Computed properties of Be4FeRu3Si4 (Imm2)

This crystal was derived from BeOsSi (I4mm; itself a constructed crystal) by replacing Os by Ru, then replacing 25% of the Ru by Fe in an ordered pattern.

Structure relaxed by r2SCAN in the program VASP. Also run on that structure: the hybrid HSE06 (VASP). Relaxed separately: PBEsol (Quantum ESPRESSO) and the machine-learned potential SevenNet-0.

Computing times, on virtual CPUs of a shared Intel Xeon server
Method | k-points | One run
r2SCAN (VASP) | 9×9×9 | not given
PBEsol (Quantum ESPRESSO) | 9×9×9 | 2.9 min on 8 CPUs
mTASK (VASP) | 9×9×9 | not given
HSE06 (VASP) | 5×5×5 | not given
SevenNet-0 | n/a | under 1 s on 1 CPU
One run is the wall time to compute the 12-atom cell from scratch, at fixed geometry with those k-points, plus any analysis of its bands, orbitals and charges, which differs between methods.

The properties listed below are for a state with no moment on Fe. The density of states is a broadened average over interpolated bands, and can be 20% or more from the value at the Fermi level itself.

Property | Method and value
Band gap (eV) | r2SCAN gives 0.16, HSE06 gives 0.82, PBEsol gives 0.00
Formation energy (eV/atom) | r2SCAN gives −0.487, PBEsol gives −0.571, SevenNet-0 gives −0.489
Volume per atom (Å³) | r2SCAN gives 10.78, PBEsol gives 10.70, SevenNet-0 gives 11.14
Bulk modulus (GPa) | SevenNet-0 gives 177
Density of states within 0.4 eV of E_F (states/eV per atom) | PBEsol gives 0.13

At 0 K, SevenNet-0 finds no imaginary vibration in a supercell of 24 atoms. Its r2SCAN energy of mixing from BeRuSi and BeFeSi in the I4mm structure is +19 meV/atom.

The crystal is orthorhombic (Imm2). Its primitive cell in extended XYZ format, in Å:
12
Lattice="2.9269 2.9269 0 1.4618 -4.3888 -3.7781 -4.3888 1.4618 -3.7781" pbc="T T T"
Be 1.463 1.463 -1.214
Be 0 0 -5.025
Be -2.946 0.019 -5.002
Be 0.019 -2.946 -5.002
Si 2.96 -0.033 -2.502
Si -0.033 2.96 -2.502
Si -1.463 -1.463 -6.295
Si 0 0 -2.443
Fe 0 0 -0.002
Ru 1.463 1.463 -3.775
Ru -1.468 1.468 -3.784
Ru 1.468 -1.468 -3.784